Relaxed structures: P63/mmc NbSe2(0001) on I-42d CuPN2(100)

7 cells of NbSe2(0001) on 2 of CuPN2(100), with [5-4-10] along [011]; the film is strained by −3.0% and −3.5% in the plane and +2.0% along its normal. The learned potential PET-MAD placed the film on the substrate, for up to three pairs of terminations. DFT then relaxed up to 6 Å on each side of the interface, with the rest of the substrate held and the rest of the film rigid, and the same atoms of each slab alone.

The interface (32 Cu, 64 N, 14 Nb, 32 P and 28 Se atoms), relaxed in r2SCAN+rVV10:
170
Lattice="4.4501 7.6672 0 -4.45 7.6672 0 0 0 43.2" pbc="T T F"
P 0.564 3.765 6.718
P 0.564 11.432 6.718
N -0.601 2.812 7.341
N -0.601 10.479 7.341
Cu -0.632 8.522 7.351
Cu 3.818 8.522 7.351
N -2.887 8.45 7.738
N 1.563 8.45 7.738
N 0.882 5.031 7.756
N 0.882 12.699 7.756
Cu -1.947 3.93 8.074
Cu -1.947 11.597 8.074
N -1.035 6.768 8.249
N 3.415 6.768 8.249
Cu 0.781 2.259 8.703
Cu 0.781 9.926 8.703
P 0.062 5.788 8.937
P 0.062 13.455 8.937
P -2.238 7.639 8.963
P 2.212 7.639 8.963
N -3.289 6.663 9.817
N 1.161 6.663 9.817
N -0.732 4.751 9.976
N -0.732 12.418 9.976
N -1.463 8.616 10.088
N 2.987 8.616 10.088
N 1.139 2.889 10.464
N 1.139 10.556 10.464
Cu 0.006 0.046 11.13
P -0.001 3.833 11.121
Cu -2.168 5.669 11.147
Cu 2.282 5.669 11.147
Cu 0.006 7.713 11.13
P -2.194 9.585 11.144
P 2.256 9.585 11.144
P -0.001 11.5 11.121
N -1.103 2.889 11.921
N -1.103 10.556 11.921
N 0.736 4.792 12.258
N -2.961 8.626 12.258
N 1.489 8.626 12.258
N 0.736 12.459 12.258
N -1.112 6.709 12.635
N 3.337 6.709 12.635
Cu 0 1.917 13.37
Cu -2.225 3.834 13.37
Cu 2.225 3.834 13.37
P 0 5.75 13.37
P -2.225 7.667 13.37
P 2.225 7.667 13.37
Cu 0 9.584 13.37
P 0 13.418 13.37
N -3.338 6.709 14.106
N 1.112 6.709 14.106
N -0.736 4.792 14.483
N -1.489 8.626 14.483
N 2.961 8.626 14.483
N -0.736 12.459 14.483
N 1.113 2.875 14.86
N 1.112 10.542 14.86
Cu 0 0 15.595
P 0 3.834 15.595
Cu -2.225 5.75 15.595
Cu 2.225 5.75 15.595
Cu 0 7.667 15.595
P -2.225 9.584 15.595
P 2.225 9.584 15.595
P 0 11.501 15.595
N -1.113 2.875 16.331
N -1.113 10.542 16.331
N 0.736 4.792 16.708
N -2.961 8.626 16.708
N 1.489 8.626 16.708
N 0.736 12.459 16.708
N -1.112 6.709 17.085
N 3.337 6.709 17.085
Cu 0 1.917 17.82
Cu -2.225 3.834 17.82
Cu 2.225 3.834 17.82
P 0 5.75 17.82
P -2.225 7.667 17.82
P 2.225 7.667 17.82
Cu 0 9.584 17.82
P 0 13.418 17.82
N -3.338 6.709 18.556
N 1.112 6.709 18.556
N -0.736 4.792 18.933
N -1.489 8.626 18.933
N 2.961 8.626 18.933
N -0.736 12.459 18.933
N 1.109 2.883 19.292
N 1.101 10.53 19.286
Cu 0.01 7.684 20.041
P 0.013 11.506 20.048
Cu 0.012 0.094 20.052
P -0.023 3.808 20.07
Cu 2.175 5.708 20.102
Cu -2.215 5.758 20.079
P -2.244 9.58 20.059
P 2.225 9.593 20.066
N -1.149 2.892 20.784
N -1.108 10.54 20.787
N -2.97 8.633 21.124
N 0.762 12.47 21.139
N 0.735 4.766 21.173
N 1.456 8.637 21.164
N 3.342 6.777 21.399
N -1.07 6.778 21.453
P 0.011 13.52 22.231
Cu 2.272 3.926 22.281
P -0.05 5.77 22.306
P 2.223 7.648 22.279
P -2.249 7.667 22.252
Cu -0.027 9.611 22.346
Cu 2.232 11.474 22.386
N -3.334 6.738 22.937
N 1.142 6.653 22.996
N -0.904 4.9 23.309
N -1.5 8.644 23.341
N -0.81 12.599 23.274
N 2.969 8.464 23.44
N 1.092 10.406 23.673
N 1.507 3.199 23.879
P 2.496 9.781 24.196
P -2.568 9.398 24.341
Cu 2.288 5.664 24.402
Cu -0.24 3.679 24.545
Cu 0.314 11.893 24.605
Se -0.845 6.712 26.706
Se -4.046 7.825 26.704
Se 1.688 8.9 26.738
Se -1.485 9.965 26.743
Se 2.299 5.652 26.753
Se 1.063 12.193 26.769
Se -0.201 3.43 26.862
Nb -2.734 6.441 28.421
Nb -0.235 8.527 28.449
Nb -0.881 11.798 28.43
Nb 1.086 1.901 28.47
Nb 0.395 5.305 28.481
Nb 2.97 7.485 28.452
Nb 2.298 10.677 28.467
Se -0.214 3.426 30.134
Se 2.342 5.627 30.127
Se 1.048 12.219 30.085
Se -0.868 6.728 30.177
Se -4.036 7.799 30.18
Se 1.674 8.894 30.175
Se -1.479 10.006 30.162
Se -0.81 1.636 33.163
Se 1.733 3.827 33.163
Se -1.446 4.922 33.163
Se 1.097 7.113 33.163
Se -2.081 8.208 33.163
Se 0.462 10.399 33.163
Se -0.174 13.685 33.163
Nb 1.095 2 34.852
Nb 0.459 5.286 34.852
Nb -2.72 6.381 34.852
Nb 3.002 7.476 34.852
Nb -0.177 8.571 34.852
Nb 2.366 10.762 34.852
Nb -0.813 11.857 34.852
Se -0.811 1.634 36.564
Se 1.732 3.825 36.564
Se -1.447 4.92 36.564
Se 1.096 7.111 36.564
Se -2.082 8.206 36.564
Se 0.46 10.397 36.564
Se -0.175 13.683 36.564

The strained slab of P63/mmc NbSe2(0001) alone (14 Nb and 28 Se atoms), relaxed in r2SCAN+rVV10:
42
Lattice="4.4501 7.6672 0 -4.45 7.6672 0 0 0 23.04" pbc="T T F"
Se -0.208 3.478 6.615
Se 2.336 5.668 6.617
Se -0.843 6.765 6.616
Se -4.021 7.859 6.616
Se 1.7 8.955 6.615
Se -1.48 10.049 6.615
Se 1.064 12.24 6.615
Nb 1.054 2.017 8.325
Nb 0.418 5.304 8.325
Nb -2.758 6.395 8.325
Nb 2.964 7.494 8.325
Nb -0.213 8.591 8.325
Nb 2.327 10.781 8.325
Nb -0.85 11.872 8.325
Se -0.213 3.487 10.019
Se 2.33 5.677 10.017
Se -0.849 6.774 10.019
Se -4.026 7.868 10.019
Se 1.695 8.964 10.019
Se -1.485 10.058 10.019
Se 1.059 12.249 10.02
Se -0.849 1.664 12.998
Se 1.694 3.854 12.998
Se -1.484 4.95 12.998
Se 1.059 7.14 12.998
Se -2.12 8.236 12.998
Se 0.423 10.426 12.998
Se -0.213 13.712 12.998
Nb 1.056 2.027 14.687
Nb 0.42 5.313 14.687
Nb -2.759 6.409 14.687
Nb 2.963 7.504 14.687
Nb -0.216 8.599 14.687
Nb 2.327 10.79 14.687
Nb -0.851 11.885 14.687
Se -0.85 1.662 16.399
Se 1.693 3.852 16.399
Se -1.486 4.948 16.399
Se 1.057 7.138 16.399
Se -2.121 8.234 16.399
Se 0.422 10.424 16.399
Se -0.214 13.71 16.399
